Relaxed structures from a DFT study of the fcc Rh(111) / 12.4 H atoms per nm² / fcc Rh(111) junction

They can include metastable forms and reference structures, such as a clean host or a free molecule. Learned potentials proposed many of the starting structures, and made any amorphous part.

One of the parted halves (H2Rh45), relaxed in r2SCAN with the first 18 atoms held:
47
Lattice="8.0626 0 0 -4.0313 6.9825 0 0 0 33" pbc="T T F"
Rh 1.333 2.326 24.205
Rh 4.021 2.326 24.205
Rh 6.708 2.326 24.205
Rh -0.011 4.654 24.205
Rh 2.677 4.654 24.205
Rh 5.364 4.654 24.205
Rh -1.354 6.981 24.205
Rh 1.333 6.981 24.205
Rh 4.021 6.981 24.205
Rh -0.011 1.55 26.399
Rh 2.677 1.55 26.399
Rh 5.364 1.55 26.399
Rh -1.354 3.878 26.399
Rh 1.333 3.878 26.399
Rh 4.021 3.878 26.399
Rh -2.698 6.205 26.399
Rh -0.011 6.205 26.399
Rh 2.677 6.205 26.399
H 0.002 3.082 16.696
H -1.358 5.446 16.699
Rh 0.016 4.66 17.628
Rh 2.678 0.026 17.661
Rh 1.36 2.304 17.661
Rh 4.025 2.325 17.688
Rh 6.685 2.292 17.651
Rh 5.328 4.641 17.652
Rh 2.688 4.656 17.682
Rh 1.345 6.98 17.68
Rh 4.009 6.97 17.676
Rh 2.678 1.55 19.839
Rh 5.364 1.549 19.834
Rh -0.011 1.552 19.825
Rh -1.354 3.876 19.82
Rh 1.33 3.875 19.827
Rh 4.02 3.876 19.834
Rh -2.696 6.202 19.825
Rh -0.013 6.202 19.825
Rh 2.677 6.203 19.831
Rh 1.333 0.775 22.018
Rh 4.019 0.775 22.034
Rh 6.708 0.774 22.019
Rh -0.012 3.102 22.019
Rh 2.676 3.102 22.033
Rh 5.364 3.102 22.018
Rh -1.355 5.429 22.019
Rh 1.332 5.429 22.017
Rh 4.02 5.43 22.019
